Relaxed structures from a DFT study of interstitial H in amorphous In-Ga-Zn oxide (In:Ga:Zn = 3:1:1)

They can include metastable forms and reference structures, such as a clean host or a free molecule. Learned potentials proposed many of the starting structures, and made any amorphous part.

A periodic cell (Ga14HIn42O98Zn14, charge +1), relaxed in r2SCAN:
169
Lattice="13.0672 0 0 0 13.0672 0 0 0 13.0672" pbc="T T T"
In 9.112 2.98 0.03
O 4.15 11.144 0.028
Ga 5.468 2.042 0.134
O 3.604 5.389 0.127
Ga 0.006 8.656 0.354
Ga 12.575 3.819 0.51
O 6.57 9.494 0.473
O 0.176 10.432 0.461
O 6.949 2.933 0.779
O 1.238 3.092 0.852
O 6.596 6.554 0.896
O 11.939 2.032 0.983
In 2.49 7.15 1.05
O 5.651 0.623 1.242
O 9.312 1.215 1.253
In 7.965 8.158 1.306
In 4.644 9.537 1.321
O 2.482 0.252 1.427
Zn 4.227 12.446 1.405
O 9.172 4.434 1.461
In 9.739 11.255 1.516
In 2.908 4.021 1.651
In 7.164 4.79 1.675
In 0.387 12.242 1.663
O 11.907 4.934 1.851
O 0.527 7.891 1.896
In 7.473 0.888 2.129
O 11.326 12.412 2.117
Ga 10.912 1.152 2.233
O 9.566 9.31 2.203
O 2.139 5.722 2.536
O 3.159 8.57 2.549
O 7.953 11.852 2.459
Ga 10.132 5.275 2.756
O 8.675 6.74 2.848
O 4.947 11.119 2.781
O 3.729 2.808 3.076
In 0.117 6.172 3.094
O 6.725 8.783 3.062
Zn 1.196 9.263 3.142
Ga 6.757 10.613 3.134
O 0.436 0.709 3.278
O 1.006 11.085 3.281
In 2.487 1.154 3.368
O 6.45 4.784 3.55
O 10.931 1.936 3.864
O 11.173 6.516 3.886
In 9.808 8.189 4.004
O 7.579 1.526 4.053
In 6.858 6.838 4.218
O 9.517 4.43 4.36
In 12.897 2.426 4.469
O 0.183 4.543 4.508
O 0.936 7.77 4.483
In 3.066 7.8 4.631
Zn 0.313 12.189 4.649
O 3.709 0.234 4.753
Zn 4.328 3.05 4.846
In 7.593 3.598 4.887
O 4.9 6.991 4.875
O 6.554 11.133 4.947
In 4.367 11.372 4.9
O 11.219 9.27 5.079
Zn 7.325 12.996 5.084
O 1.702 2.028 5.279
O 3.232 9.734 5.365
In 11.15 5.048 5.534
O 8.15 8.016 5.539
O 11.793 12.758 5.564
In 10.282 1.35 5.814
O 9.134 12.637 5.809
O 5.864 2.827 5.921
Zn 12.696 8.201 5.933
In 10.543 11.04 5.879
O 3.374 4.213 6.074
O 6.94 5.488 6.054
O 11.684 3.083 6.189
In 1.382 5.088 6.152
Zn 7.214 9.634 6.196
O 1.156 11.958 6.456
In 2.513 0.615 6.638
O 8.477 2.494 6.636
In 4.792 5.829 6.589
O 12.605 6.244 6.595
O 2.645 6.731 6.592
O 6.678 0.068 7.001
O 8.839 10.292 7.136
O 3.722 11.914 7.094
In 2.359 10.308 7.165
Ga 6.676 1.909 7.253
O 9.904 5.539 7.292
In 7.926 6.625 7.435
O 0.712 9.023 7.435
O 5.936 10.063 7.581
Zn 8.366 12.153 7.59
In 12.574 12.706 7.651
Zn 9.276 3.818 7.751
O 11.329 11.066 7.799
O 11.093 1.157 7.855
O 3.691 1.853 7.944
Zn 12.535 2.668 7.909
Ga 3.257 3.648 7.94
Zn 5.439 11.907 7.914
O 0.863 1.219 8.094
O 1.441 4.069 8.061
O 5.657 7.231 8.113
Zn 1.783 7.433 8.198
O 11.155 8.297 8.2
O 4.652 4.747 8.402
In 11.636 6.25 8.479
Ga 9.587 9.251 8.475
O 3.169 8.849 8.637
Ga 5.052 8.897 8.655
In 12.492 9.792 8.907
O 8.465 7.891 8.962
O 6.466 2.057 9.068
O 7.377 5.32 9.186
Zn 9.929 1.201 9.316
O 11.959 4.062 9.255
O 8.611 12.808 9.34
O 9.369 3.083 9.491
O 0.516 6.568 9.481
Ga 5.498 5.971 9.594
O 0.231 11.892 9.626
O 5.115 12.579 9.721
Zn 1.196 0.569 9.892
In 4.225 1.541 9.907
O 9.842 10.156 10.07
In 0.844 4.002 10.179
O 2.944 3.412 10.352
In 7.3 3.502 10.357
O 10.672 6.109 10.442
O 5.069 9.637 10.421
In 6.933 0.226 10.543
Ga 10.484 4.194 10.573
O 3.891 6.519 10.602
In 8.481 6.583 10.727
O 6.495 7.325 10.891
O 12.481 9.321 10.909
O 2.277 10.31 10.915
Ga 9.412 11.754 10.935
O 10.45 0.298 11.018
O 2.817 0.357 11.04
In 3.016 8.391 10.985
O 0.525 2.029 11.069
In 3.963 11.479 11.104
O 5.608 4.624 11.235
H 9.127 1.2 11.421
O 5.634 1.641 11.438
In 12.713 6.743 11.392
O 7.593 11.48 11.407
In 6.905 9.466 11.505
O 8.254 1.64 11.605
O 8.673 4.585 11.586
In 0.49 11.104 11.573
Ga 3.837 4.261 11.694
In 10.509 9.147 11.822
O 0.163 4.835 12.035
In 11.899 1.235 12.101
O 10.987 3.223 12.063
O 8.67 8.219 12.181
O 1.337 7.739 12.348
In 5.279 6.604 12.414
O 10.164 11.051 12.583
O 0.362 12.947 12.693
In 1.971 1.447 12.753
O 11.583 7.723 12.886
O 3.969 8.16 12.944
O 3.786 2.787 13.028

A periodic cell (Ga14HIn42O98Zn14, charge +1), relaxed in HSE06:
169
Lattice="13.0672 0 0 0 13.0672 0 0 0 13.0672" pbc="T T T"
In 9.092 3.004 0.018
O 4.186 11.157 0.024
Ga 5.494 2.05 0.129
O 3.607 5.378 0.116
Ga 0.016 8.653 0.326
O 0.181 10.427 0.449
Ga 12.578 3.814 0.503
O 6.56 9.477 0.492
O 6.948 2.975 0.759
O 1.246 3.087 0.813
O 6.596 6.545 0.881
O 11.944 2.032 0.978
In 2.484 7.144 1.042
O 5.68 0.642 1.246
O 9.304 1.271 1.273
In 7.951 8.146 1.319
In 4.63 9.545 1.31
O 2.494 0.254 1.433
O 9.175 4.47 1.433
Zn 4.252 12.46 1.401
In 9.749 11.222 1.536
In 2.899 4.012 1.632
In 7.175 4.805 1.682
In 0.371 12.235 1.663
O 11.917 4.923 1.85
O 0.52 7.878 1.87
In 7.492 0.863 2.136
O 11.309 12.422 2.086
Ga 10.911 1.162 2.226
O 9.556 9.292 2.217
O 2.111 5.705 2.486
O 3.154 8.564 2.54
O 7.96 11.833 2.454
Ga 10.131 5.274 2.751
O 4.952 11.106 2.776
O 8.666 6.737 2.86
O 3.686 2.829 3.09
In 0.117 6.166 3.084
O 6.739 8.775 3.079
Zn 1.196 9.253 3.107
Ga 6.756 10.601 3.135
O 0.442 0.712 3.274
O 0.953 11.071 3.267
In 2.482 1.157 3.367
O 6.482 4.784 3.556
O 10.957 1.905 3.877
O 11.173 6.511 3.876
O 7.576 1.512 4.045
In 9.795 8.176 4.011
In 6.852 6.835 4.239
O 9.531 4.418 4.349
In 12.901 2.431 4.479
O 0.19 4.545 4.525
O 0.95 7.762 4.46
In 3.07 7.819 4.631
Zn 0.319 12.197 4.649
O 3.679 0.213 4.737
Zn 4.336 3.09 4.845
In 7.607 3.587 4.88
O 4.882 6.974 4.866
O 6.543 11.132 4.941
In 4.371 11.377 4.889
O 11.191 9.26 5.089
Zn 7.342 12.988 5.099
O 1.689 2.01 5.281
O 3.24 9.746 5.358
In 11.16 5.05 5.519
O 8.147 8.007 5.543
O 11.79 12.726 5.58
In 10.3 1.312 5.811
O 9.148 12.616 5.819
O 5.882 2.817 5.909
Zn 12.706 8.201 5.91
In 10.55 11.019 5.917
O 3.367 4.23 6.083
O 6.922 5.497 6.061
O 11.664 3.083 6.191
In 1.376 5.104 6.172
Zn 7.216 9.632 6.213
O 1.164 11.973 6.458
In 2.514 0.619 6.636
O 8.496 2.481 6.612
In 4.777 5.859 6.605
O 12.595 6.246 6.59
O 2.632 6.746 6.585
O 6.694 0.074 7.013
In 2.362 10.326 7.146
O 3.723 11.925 7.077
Ga 6.7 1.915 7.248
O 8.844 10.285 7.156
O 9.92 5.517 7.282
In 7.941 6.58 7.44
O 0.707 9.058 7.412
O 5.94 10.074 7.6
Zn 8.373 12.149 7.607
Zn 9.396 3.749 7.715
In 12.582 12.701 7.656
O 11.337 11.074 7.826
O 11.089 1.145 7.857
Zn 12.531 2.659 7.905
Ga 3.256 3.657 7.938
Zn 5.43 11.92 7.913
O 3.669 1.859 7.962
O 0.858 1.216 8.093
O 1.448 4.087 8.078
O 5.632 7.25 8.119
Zn 1.782 7.477 8.191
O 11.147 8.306 8.219
O 4.629 4.774 8.403
In 11.63 6.265 8.474
Ga 9.573 9.238 8.495
O 3.161 8.9 8.629
Ga 5.042 8.916 8.667
O 8.478 7.852 8.946
In 12.496 9.781 8.902
O 6.478 2.075 9.061
O 7.348 5.346 9.197
Zn 9.938 1.184 9.339
O 11.974 4.055 9.259
O 8.605 12.806 9.361
O 9.384 3.082 9.481
O 0.476 6.649 9.46
Ga 5.484 5.994 9.595
O 0.263 11.886 9.618
O 5.115 12.59 9.73
Zn 1.198 0.558 9.893
In 4.222 1.539 9.911
O 9.788 10.142 10.091
In 0.841 3.945 10.19
In 7.308 3.529 10.319
O 2.939 3.404 10.376
O 10.669 6.098 10.426
O 5.073 9.648 10.435
In 6.932 0.237 10.546
Ga 10.488 4.193 10.57
O 3.906 6.575 10.597
In 8.473 6.59 10.732
O 6.503 7.344 10.912
O 12.459 9.383 10.905
O 10.447 0.281 11.047
O 2.823 0.363 11.046
In 3.031 8.414 11.007
O 2.295 10.32 10.961
Ga 9.388 11.745 10.959
O 0.513 2.002 11.076
In 3.975 11.487 11.11
O 5.597 4.632 11.221
H 9.121 1.195 11.438
O 5.627 1.634 11.434
In 12.724 6.721 11.376
O 7.567 11.487 11.413
In 6.9 9.47 11.533
O 8.255 1.643 11.603
O 8.67 4.587 11.557
In 0.495 11.11 11.569
Ga 3.854 4.224 11.714
In 10.503 9.148 11.82
O 0.153 4.819 12.009
In 11.893 1.229 12.113
O 10.973 3.214 12.062
O 8.673 8.216 12.192
O 1.341 7.731 12.332
In 5.275 6.6 12.407
O 10.122 11.025 12.603
O 0.359 12.943 12.703
In 1.972 1.425 12.76
O 11.602 7.725 12.838
O 3.801 2.773 13.041
O 3.967 8.149 12.961

A periodic cell (Ga14HIn42O98Zn14, charge -1), relaxed in r2SCAN:
169
Lattice="13.0672 0 0 0 13.0672 0 0 0 13.0672" pbc="T T T"
Ga 5.449 1.976 0.139
O 3.59 5.334 0.078
O 3.749 10.948 0.226
Ga 0.045 8.649 0.34
Ga 12.521 3.779 0.446
O 6.531 9.453 0.435
O 0.249 10.415 0.448
O 6.949 2.83 0.818
O 1.185 3.051 0.796
O 6.637 6.495 0.833
O 11.883 1.965 0.962
In 2.489 7.11 1.045
O 9.301 1.046 1.242
O 5.56 0.61 1.326
In 7.958 8.137 1.262
O 2.459 0.251 1.432
O 9.231 4.232 1.449
In 4.64 9.46 1.395
Zn 4.188 12.359 1.4
In 9.723 11.275 1.458
In 2.851 3.979 1.604
In 7.256 4.74 1.597
In 0.399 12.207 1.662
O 11.908 4.902 1.82
O 0.518 7.866 1.892
In 7.439 0.866 2.131
O 9.528 9.319 2.178
O 11.336 12.353 2.162
Ga 10.902 1.092 2.254
O 7.929 11.819 2.429
O 2.099 5.673 2.495
O 3.137 8.5 2.594
Ga 10.148 5.202 2.71
O 8.704 6.7 2.767
O 4.954 11.085 2.825
O 6.682 8.746 3.013
O 3.673 2.815 3.066
In 0.104 6.142 3.098
Zn 1.18 9.237 3.142
Ga 6.759 10.584 3.138
O 0.416 0.686 3.293
O 0.967 11.058 3.311
In 2.467 1.137 3.355
O 6.497 4.8 3.468
O 10.902 1.904 3.876
O 11.162 6.478 3.868
In 9.827 8.165 3.947
O 7.604 1.513 4.045
In 6.848 6.821 4.171
O 9.507 4.408 4.328
In 12.869 2.394 4.498
O 0.165 4.516 4.516
O 0.906 7.753 4.492
O 3.686 0.23 4.745
In 3.042 7.816 4.682
Zn 0.286 12.182 4.676
In 7.567 3.598 4.843
Zn 4.216 3.033 4.857
O 4.889 6.986 4.853
O 6.583 11.122 4.943
In 4.382 11.383 4.935
O 11.19 9.274 5.061
Zn 7.332 12.995 5.088
O 1.705 2.04 5.263
O 3.222 9.754 5.391
O 8.14 8.034 5.482
In 11.096 5.019 5.553
O 11.78 12.793 5.601
O 5.816 2.832 5.832
O 9.125 12.654 5.84
In 10.223 1.4 5.88
In 10.536 11.061 5.869
O 6.943 5.505 6.027
Zn 12.667 8.201 5.955
O 3.346 4.224 6.099
O 11.668 3.054 6.201
In 1.352 5.078 6.178
Zn 7.237 9.66 6.199
O 1.133 11.991 6.491
In 2.471 0.628 6.639
O 8.409 2.588 6.635
In 4.789 5.825 6.565
O 12.575 6.221 6.577
O 2.638 6.736 6.588
O 6.676 0.106 6.965
O 8.842 10.319 7.149
O 3.74 11.945 7.086
Ga 6.621 1.952 7.206
In 2.358 10.356 7.202
O 9.861 5.581 7.271
In 7.903 6.719 7.391
O 0.728 9.037 7.415
O 5.931 10.076 7.555
Zn 8.372 12.215 7.645
In 12.501 12.732 7.713
O 11.348 11.028 7.774
O 10.932 1.123 7.936
O 3.623 1.865 7.922
Zn 8.875 4.022 7.863
Zn 5.47 11.932 7.926
Zn 12.309 2.617 8.005
Ga 3.254 3.674 8
O 0.768 1.266 8.113
O 1.469 4.151 8.107
O 5.705 7.249 8.088
O 11.18 8.289 8.13
Zn 1.811 7.463 8.203
O 4.659 4.79 8.382
Ga 9.632 9.262 8.45
In 11.619 6.237 8.464
O 3.198 8.877 8.612
Ga 5.072 8.913 8.656
In 12.511 9.776 8.912
O 6.335 2.231 8.965
O 8.482 7.927 8.96
O 7.457 5.261 9.111
O 11.972 4.081 9.279
O 0.489 6.647 9.428
O 8.536 12.761 9.428
Zn 9.755 1.253 9.529
O 9.385 3.159 9.468
Ga 5.534 5.97 9.574
O 0.345 11.832 9.566
O 5.235 12.605 9.692
In 4.36 1.496 9.819
Zn 1.266 0.552 9.858
O 10.011 10.124 10.038
In 0.856 3.942 10.176
O 2.976 3.405 10.307
O 10.682 6.119 10.435
O 5.138 9.631 10.432
In 7.291 3.371 10.46
O 3.939 6.62 10.545
Ga 10.479 4.202 10.586
In 8.515 6.534 10.699
O 10.763 0.109 10.799
In 6.956 0.07 10.906
O 6.548 7.267 10.864
O 12.573 9.303 10.914
O 2.424 10.399 10.874
Ga 9.567 11.742 10.883
O 2.885 0.385 11.015
In 3.102 8.472 11.015
O 0.54 1.989 11.059
O 5.607 4.656 11.201
In 4.127 11.546 11.299
O 8.304 1.659 11.44
O 5.683 1.832 11.408
In 12.779 6.757 11.355
In 6.975 9.398 11.478
O 7.841 11.305 11.496
O 8.684 4.58 11.617
In 0.602 11.091 11.553
Ga 3.877 4.159 11.69
In 10.561 9.132 11.825
O 0.189 4.841 12.002
In 11.899 1.169 12.073
O 11.043 3.217 12.059
O 8.72 8.186 12.173
H 5.599 12.376 12.165
O 1.387 7.751 12.342
In 5.279 6.561 12.377
O 10.342 11.048 12.583
In 1.97 1.405 12.722
O 0.393 12.915 12.686
O 11.632 7.7 12.868
O 3.769 2.737 13.039
In 9.121 2.783 13.011
O 4.002 8.09 12.987

A periodic cell (Ga14HIn42O98Zn14, charge -1), relaxed in HSE06:
169
Lattice="13.0672 0 0 0 13.0672 0 0 0 13.0672" pbc="T T T"
Ga 5.465 1.979 0.126
O 3.596 5.323 0.07
O 3.789 10.952 0.218
Ga 0.054 8.648 0.317
Ga 12.52 3.775 0.441
O 0.252 10.413 0.435
O 6.53 9.432 0.462
O 6.937 2.857 0.815
O 1.191 3.049 0.762
O 6.637 6.484 0.827
O 11.895 1.966 0.96
In 2.483 7.103 1.037
O 5.593 0.611 1.308
O 9.294 1.112 1.257
In 7.952 8.119 1.28
O 2.469 0.252 1.432
O 9.217 4.272 1.427
In 4.628 9.462 1.389
Zn 4.207 12.366 1.396
In 9.737 11.233 1.49
In 2.843 3.972 1.583
In 7.245 4.744 1.609
In 0.389 12.204 1.659
O 11.909 4.894 1.821
O 0.512 7.855 1.87
In 7.452 0.854 2.127
O 11.325 12.366 2.13
Ga 10.899 1.104 2.246
O 9.524 9.296 2.202
O 2.072 5.658 2.449
O 7.943 11.807 2.427
O 3.136 8.489 2.586
Ga 10.142 5.202 2.709
O 8.702 6.7 2.788
O 4.965 11.069 2.819
O 6.705 8.737 3.038
O 3.635 2.833 3.071
In 0.101 6.135 3.089
Zn 1.184 9.226 3.114
Ga 6.766 10.573 3.137
O 0.427 0.686 3.289
In 2.468 1.137 3.349
O 0.925 11.043 3.292
O 6.522 4.806 3.484
O 10.931 1.874 3.887
O 11.163 6.469 3.867
O 7.596 1.501 4.031
In 9.817 8.149 3.965
In 6.845 6.82 4.197
O 9.519 4.392 4.322
In 12.882 2.398 4.499
O 0.178 4.519 4.528
O 0.919 7.743 4.472
O 3.664 0.203 4.721
In 3.046 7.824 4.679
Zn 0.297 12.186 4.672
In 7.577 3.582 4.836
Zn 4.218 3.07 4.852
O 4.877 6.973 4.856
O 6.578 11.12 4.938
In 4.388 11.381 4.917
O 11.166 9.264 5.077
Zn 7.354 12.99 5.098
O 1.704 2.02 5.258
O 3.231 9.759 5.372
In 11.1 5.009 5.548
O 8.138 8.023 5.498
O 11.783 12.757 5.614
O 5.827 2.818 5.812
In 10.253 1.371 5.882
Zn 12.68 8.195 5.936
In 10.544 11.043 5.908
O 9.144 12.643 5.851
O 6.928 5.509 6.039
O 3.34 4.241 6.106
O 11.671 3.046 6.191
In 1.347 5.093 6.194
Zn 7.242 9.663 6.213
O 1.15 11.998 6.488
In 2.481 0.627 6.628
O 8.42 2.576 6.617
In 4.778 5.846 6.581
O 12.562 6.217 6.576
O 2.625 6.747 6.58
O 6.691 0.11 6.972
O 3.747 11.946 7.058
Ga 6.631 1.955 7.196
O 8.851 10.315 7.167
In 2.369 10.361 7.174
O 9.869 5.565 7.264
In 7.902 6.689 7.403
O 0.728 9.062 7.398
O 5.944 10.08 7.579
Zn 8.378 12.214 7.658
In 12.522 12.723 7.711
O 11.363 11.034 7.801
O 10.95 1.111 7.935
O 3.603 1.871 7.931
Zn 8.921 3.988 7.852
Zn 5.464 11.94 7.918
Zn 12.318 2.612 7.996
Ga 3.248 3.682 7.999
O 0.772 1.257 8.106
O 1.468 4.164 8.117
O 5.697 7.259 8.098
Zn 1.817 7.497 8.201
O 11.175 8.296 8.156
O 4.632 4.817 8.386
In 11.613 6.248 8.463
Ga 9.622 9.25 8.471
O 3.201 8.917 8.596
Ga 5.072 8.923 8.671
O 6.33 2.253 8.947
O 8.493 7.894 8.95
In 12.522 9.764 8.907
O 7.443 5.267 9.122
O 11.984 4.075 9.282
O 0.457 6.713 9.415
O 8.534 12.767 9.443
Zn 9.773 1.237 9.534
O 9.397 3.146 9.47
Ga 5.53 5.983 9.579
O 0.356 11.838 9.57
O 5.231 12.621 9.686
In 4.358 1.5 9.812
Zn 1.265 0.547 9.858
O 9.957 10.118 10.06
In 0.851 3.902 10.184
O 2.965 3.41 10.32
In 7.288 3.382 10.441
O 10.677 6.107 10.42
O 5.144 9.639 10.45
O 3.954 6.671 10.544
Ga 10.482 4.199 10.585
In 8.51 6.534 10.703
In 6.947 0.09 10.896
O 10.728 0.109 10.858
O 6.556 7.277 10.882
O 12.555 9.354 10.909
O 2.435 10.406 10.903
Ga 9.536 11.735 10.911
O 2.889 0.398 11.015
In 3.126 8.497 11.044
O 0.529 1.971 11.064
O 5.597 4.67 11.192
In 12.792 6.74 11.345
In 4.132 11.564 11.296
O 5.665 1.859 11.39
O 8.264 1.685 11.451
In 6.971 9.402 11.513
In 0.606 11.095 11.548
O 7.798 11.318 11.492
O 8.683 4.582 11.594
Ga 3.889 4.133 11.699
In 10.554 9.129 11.819
O 0.179 4.83 11.981
In 11.9 1.167 12.087
O 11.032 3.212 12.064
O 8.72 8.182 12.184
H 5.575 12.432 12.16
O 1.392 7.748 12.33
In 5.279 6.556 12.374
O 10.285 11.014 12.606
In 1.972 1.391 12.723
O 0.395 12.91 12.692
O 11.65 7.703 12.824
O 3.776 2.726 13.046
In 9.1 2.811 13.002
O 4.002 8.075 13.003

A periodic cell (Ga14HIn42O98Zn14, charge +1), relaxed in r2SCAN:
169
Lattice="13.0672 0 0 0 13.0672 0 0 0 13.0672" pbc="T T T"
O 4.295 11.27 0.036
O 3.611 5.417 0.134
Ga 5.323 2.024 0.167
O 6.571 3.417 0.349
Ga 0.016 8.657 0.321
Ga 12.53 3.788 0.444
O 6.543 9.445 0.512
O 0.195 10.43 0.452
O 1.16 3.044 0.857
O 6.627 6.542 0.9
O 11.843 1.998 0.954
In 2.492 7.151 1.041
O 9.23 1.151 1.214
In 7.982 8.131 1.296
In 4.588 9.604 1.27
O 2.534 0.278 1.43
Zn 4.313 12.534 1.446
O 5.655 0.873 1.518
O 9.149 4.114 1.526
In 9.807 11.146 1.515
In 2.848 4.009 1.59
In 0.389 12.24 1.664
In 7.27 4.849 1.765
O 11.869 4.907 1.801
O 0.523 7.879 1.866
O 11.311 12.391 2.126
Ga 10.847 1.122 2.211
O 9.635 9.196 2.171
In 7.54 0.672 2.252
O 2.109 5.708 2.508
O 3.163 8.583 2.526
O 7.998 11.697 2.469
Ga 10.144 5.156 2.711
O 8.682 6.592 2.767
O 4.984 11.113 2.787
O 3.676 2.862 3.077
In 0.103 6.151 3.057
O 6.863 8.709 3.13
Zn 1.168 9.251 3.121
Ga 6.755 10.523 3.181
O 0.429 0.692 3.272
O 0.985 11.071 3.28
In 2.469 1.19 3.368
O 6.442 4.701 3.581
O 11.169 6.475 3.842
O 10.89 1.887 3.858
In 9.801 8.114 3.986
O 7.671 1.443 4.119
In 6.862 6.781 4.258
O 9.521 4.401 4.359
O 0.939 7.755 4.447
In 12.842 2.389 4.472
O 0.147 4.509 4.496
In 3.065 7.802 4.617
O 3.67 0.226 4.743
Zn 0.31 12.181 4.657
Zn 4.377 3.103 4.808
In 7.618 3.546 4.93
O 4.897 6.974 4.864
In 4.355 11.375 4.912
O 6.541 11.09 4.972
O 11.209 9.228 5.055
Zn 7.3 12.947 5.176
O 1.645 2.036 5.288
O 3.23 9.727 5.373
In 11.174 5.062 5.498
O 8.195 7.947 5.545
O 11.771 12.73 5.569
In 10.233 1.274 5.809
O 9.12 12.559 5.84
O 5.874 2.761 5.912
Zn 12.711 8.192 5.902
In 10.538 10.983 5.886
O 3.401 4.193 6.087
In 1.403 5.035 6.126
O 6.929 5.457 6.064
O 11.576 3.078 6.218
Zn 7.227 9.572 6.218
O 1.141 11.971 6.465
In 2.494 0.625 6.634
In 4.776 5.843 6.609
O 12.642 6.239 6.562
O 2.648 6.717 6.556
O 8.466 2.456 6.669
O 6.695 0.057 7.056
O 3.728 11.913 7.085
In 2.356 10.327 7.171
O 8.827 10.254 7.154
Ga 6.649 1.898 7.309
O 9.955 5.502 7.275
In 7.998 6.527 7.434
O 0.731 9.023 7.396
Zn 9.597 3.659 7.64
O 5.917 10.031 7.559
Zn 8.399 12.126 7.659
In 12.523 12.703 7.665
O 11.307 11.042 7.811
O 11.008 1.139 7.89
Zn 12.473 2.632 7.921
Zn 5.45 11.877 7.925
O 3.666 1.827 7.959
Ga 3.276 3.634 7.979
O 1.463 4.076 8.049
O 0.807 1.228 8.074
O 5.637 7.227 8.128
Zn 1.79 7.424 8.151
O 11.176 8.296 8.169
O 4.674 4.745 8.414
In 11.683 6.26 8.449
Ga 9.601 9.223 8.479
O 3.163 8.823 8.69
Ga 5.059 8.894 8.675
O 8.492 7.841 8.938
In 12.521 9.78 8.886
O 6.364 2.076 9.125
O 11.99 4.086 9.227
O 7.369 5.337 9.202
O 9.465 3.132 9.45
O 0.548 6.607 9.449
O 8.602 12.791 9.401
Zn 9.898 1.212 9.475
Ga 5.54 5.971 9.596
O 0.316 11.823 9.559
O 5.191 12.54 9.708
Zn 1.2 0.553 9.844
In 4.268 1.497 9.915
O 9.792 10.116 10.084
In 0.859 3.961 10.153
O 2.973 3.42 10.299
In 7.438 3.508 10.272
O 10.739 6.165 10.413
O 5.089 9.625 10.438
Ga 10.53 4.257 10.566
In 6.983 0.244 10.677
O 3.902 6.403 10.657
In 8.496 6.609 10.726
O 10.654 0.136 10.922
O 6.486 7.314 10.898
O 12.501 9.329 10.893
O 2.778 0.328 10.976
O 0.528 2.006 11.046
In 3.018 8.375 10.963
O 2.335 10.318 11.024
Ga 9.452 11.749 10.957
In 4.003 11.526 11.108
O 5.66 4.552 11.298
In 12.749 6.735 11.36
O 8.093 1.866 11.485
In 6.916 9.497 11.54
O 7.65 11.483 11.519
Ga 3.798 4.415 11.591
O 8.784 4.663 11.568
In 0.509 11.112 11.554
O 5.386 1.18 11.655
In 10.527 9.114 11.794
O 11.062 3.246 12.034
O 0.217 4.831 12.005
In 11.906 1.196 12.081
O 8.665 8.226 12.189
O 1.355 7.733 12.325
In 5.298 6.637 12.453
H 6.321 3.962 12.595
O 10.222 11.003 12.591
In 1.975 1.434 12.719
O 0.39 12.941 12.705
In 9.143 2.87 12.949
O 11.607 7.703 12.859
O 3.961 8.186 12.918
O 3.685 2.824 12.967
